Relaxed structures: FeSi

In FeSi, one Si atom in 16 was replaced by Ga, Ge or Sn. All runs used one cell of 32 atoms, in which the atoms and the lattice relaxed.

FeSi (Pm-3m), relaxed in SG4 (VASP):
{"group": "Pm-3m", "cell": {"a": 2.734}, "sites": [["Fe", "1a", 0, 0, 0], ["Si", "1b", 0.5, 0.5, 0.5]]}

Ga substituting for Si in FeSi (Pm-3m), 1 in 16, relaxed in r2SCAN (our DFT code):
{"group": "Fm-3m", "cell": {"a": 10.929}, "sites": [["Fe", "32f", 0.1245, 0.1245, 0.1245], ["Fe", "32f", 0.1273, 0.1273, 0.3727], ["Ga", "4b", 0, 0, 0.5], ["Si", "4a", 0, 0, 0], ["Si", "8c", 0.25, 0.25, 0.25], ["Si", "24d", 0, 0.25, 0.25], ["Si", "24e", 0, 0, 0.2499]]}

Ga substituting for Si in FeSi (Pm-3m), 1 in 16, relaxed in PBEsol (our DFT code):
{"group": "Fm-3m", "cell": {"a": 10.945}, "sites": [["Fe", "32f", 0.1245, 0.1245, 0.1245], ["Fe", "32f", 0.1273, 0.1273, 0.3727], ["Ga", "4b", 0, 0, 0.5], ["Si", "4a", 0, 0, 0], ["Si", "8c", 0.25, 0.25, 0.25], ["Si", "24d", 0, 0.25, 0.25], ["Si", "24e", 0, 0, 0.25]]}

Ga substituting for Si in FeSi (Pm-3m), 1 in 16, relaxed in SG4 (VASP):
{"group": "Fm-3m", "cell": {"a": 10.956}, "sites": [["Fe", "32f", 0.1245, 0.1245, 0.1245], ["Fe", "32f", 0.1272, 0.1272, 0.3728], ["Ga", "4b", 0, 0, 0.5], ["Si", "4a", 0, 0, 0], ["Si", "8c", 0.25, 0.25, 0.25], ["Si", "24d", 0, 0.25, 0.25], ["Si", "24e", 0, 0, 0.25]]}

Ga substituting for Si in FeSi (Pm-3m), 1 in 16, relaxed in r2SCAN+rVV10 (our DFT code):
{"group": "Fm-3m", "cell": {"a": 10.91}, "sites": [["Fe", "32f", 0.1245, 0.1245, 0.1245], ["Fe", "32f", 0.1272, 0.1272, 0.3728], ["Ga", "4b", 0, 0, 0.5], ["Si", "4a", 0, 0, 0], ["Si", "8c", 0.25, 0.25, 0.25], ["Si", "24d", 0, 0.25, 0.25], ["Si", "24e", 0, 0, 0.2499]]}

Ga substituting for Si in FeSi (Pm-3m), 1 in 16, relaxed in HSE06 (our DFT code):
{"group": "Fm-3m", "cell": {"a": 10.862}, "sites": [["Fe", "32f", 0.1245, 0.1245, 0.1245], ["Fe", "32f", 0.1274, 0.1274, 0.3726], ["Ga", "4b", 0, 0, 0.5], ["Si", "4a", 0, 0, 0], ["Si", "8c", 0.25, 0.25, 0.25], ["Si", "24d", 0, 0.25, 0.25], ["Si", "24e", 0, 0, 0.2499]]}

Ge substituting for Si in FeSi (Pm-3m), 1 in 16, relaxed in r2SCAN (our DFT code):
{"group": "Fm-3m", "cell": {"a": 10.944}, "sites": [["Fe", "32f", 0.1248, 0.1248, 0.1248], ["Fe", "32f", 0.1262, 0.1262, 0.3738], ["Ge", "4b", 0, 0, 0.5], ["Si", "4a", 0, 0, 0], ["Si", "8c", 0.25, 0.25, 0.25], ["Si", "24d", 0, 0.25, 0.25], ["Si", "24e", 0, 0, 0.2481]]}

Ge substituting for Si in FeSi (Pm-3m), 1 in 16, relaxed in PBEsol (our DFT code):
{"group": "Fm-3m", "cell": {"a": 10.957}, "sites": [["Fe", "32f", 0.1248, 0.1248, 0.1248], ["Fe", "32f", 0.1262, 0.1262, 0.3738], ["Ge", "4b", 0, 0, 0.5], ["Si", "4a", 0, 0, 0], ["Si", "8c", 0.25, 0.25, 0.25], ["Si", "24d", 0, 0.25, 0.25], ["Si", "24e", 0, 0, 0.2482]]}

Ge substituting for Si in FeSi (Pm-3m), 1 in 16, relaxed in SG4 (VASP):
{"group": "Fm-3m", "cell": {"a": 10.968}, "sites": [["Fe", "32f", 0.1248, 0.1248, 0.1248], ["Fe", "32f", 0.1262, 0.1262, 0.3738], ["Ge", "4b", 0, 0, 0.5], ["Si", "4a", 0, 0, 0], ["Si", "8c", 0.25, 0.25, 0.25], ["Si", "24d", 0, 0.25, 0.25], ["Si", "24e", 0, 0, 0.2482]]}

Ge substituting for Si in FeSi (Pm-3m), 1 in 16, relaxed in r2SCAN+rVV10 (our DFT code):
{"group": "Fm-3m", "cell": {"a": 10.924}, "sites": [["Fe", "32f", 0.1248, 0.1248, 0.1248], ["Fe", "32f", 0.1262, 0.1262, 0.3738], ["Ge", "4b", 0, 0, 0.5], ["Si", "4a", 0, 0, 0], ["Si", "8c", 0.25, 0.25, 0.25], ["Si", "24d", 0, 0.25, 0.25], ["Si", "24e", 0, 0, 0.2481]]}

Ge substituting for Si in FeSi (Pm-3m), 1 in 16, relaxed in HSE06 (our DFT code):
{"group": "Fm-3m", "cell": {"a": 10.875}, "sites": [["Fe", "32f", 0.1248, 0.1248, 0.1248], ["Fe", "32f", 0.1263, 0.1263, 0.3737], ["Ge", "4b", 0, 0, 0.5], ["Si", "4a", 0, 0, 0], ["Si", "8c", 0.25, 0.25, 0.25], ["Si", "24d", 0, 0.25, 0.25], ["Si", "24e", 0, 0, 0.2481]]}

Sn substituting for Si in FeSi (Pm-3m), 1 in 16, relaxed in r2SCAN (our DFT code):
{"group": "Fm-3m", "cell": {"a": 11.02}, "sites": [["Fe", "32f", 0.1244, 0.1244, 0.1244], ["Fe", "32f", 0.1291, 0.1291, 0.3709], ["Si", "4a", 0, 0, 0], ["Si", "8c", 0.25, 0.25, 0.25], ["Si", "24d", 0, 0.25, 0.25], ["Si", "24e", 0, 0, 0.2453], ["Sn", "4b", 0, 0, 0.5]]}

Sn substituting for Si in FeSi (Pm-3m), 1 in 16, relaxed in PBEsol (our DFT code):
{"group": "Fm-3m", "cell": {"a": 11.033}, "sites": [["Fe", "32f", 0.1244, 0.1244, 0.1244], ["Fe", "32f", 0.1292, 0.1292, 0.3708], ["Si", "4a", 0, 0, 0], ["Si", "8c", 0.25, 0.25, 0.25], ["Si", "24d", 0, 0.25, 0.25], ["Si", "24e", 0, 0, 0.2454], ["Sn", "4b", 0, 0, 0.5]]}

Sn substituting for Si in FeSi (Pm-3m), 1 in 16, relaxed in SG4 (VASP):
{"group": "Fm-3m", "cell": {"a": 11.042}, "sites": [["Fe", "32f", 0.1244, 0.1244, 0.1244], ["Fe", "32f", 0.1292, 0.1292, 0.3708], ["Si", "4a", 0, 0, 0], ["Si", "8c", 0.25, 0.25, 0.25], ["Si", "24d", 0, 0.25, 0.25], ["Si", "24e", 0, 0, 0.2455], ["Sn", "4b", 0, 0, 0.5]]}

Sn substituting for Si in FeSi (Pm-3m), 1 in 16, relaxed in r2SCAN+rVV10 (our DFT code):
{"group": "Fm-3m", "cell": {"a": 10.997}, "sites": [["Fe", "32f", 0.1244, 0.1244, 0.1244], ["Fe", "32f", 0.1291, 0.1291, 0.3709], ["Si", "4a", 0, 0, 0], ["Si", "8c", 0.25, 0.25, 0.25], ["Si", "24d", 0, 0.25, 0.25], ["Si", "24e", 0, 0, 0.2454], ["Sn", "4b", 0, 0, 0.5]]}

Sn substituting for Si in FeSi (Pm-3m), 1 in 16, relaxed in HSE06 (our DFT code):
{"group": "Fm-3m", "cell": {"a": 10.95}, "sites": [["Fe", "32f", 0.1244, 0.1244, 0.1244], ["Fe", "32f", 0.129, 0.129, 0.371], ["Si", "4a", 0, 0, 0], ["Si", "8c", 0.25, 0.25, 0.25], ["Si", "24d", 0, 0.25, 0.25], ["Si", "24e", 0, 0, 0.245], ["Sn", "4b", 0, 0, 0.5]]}
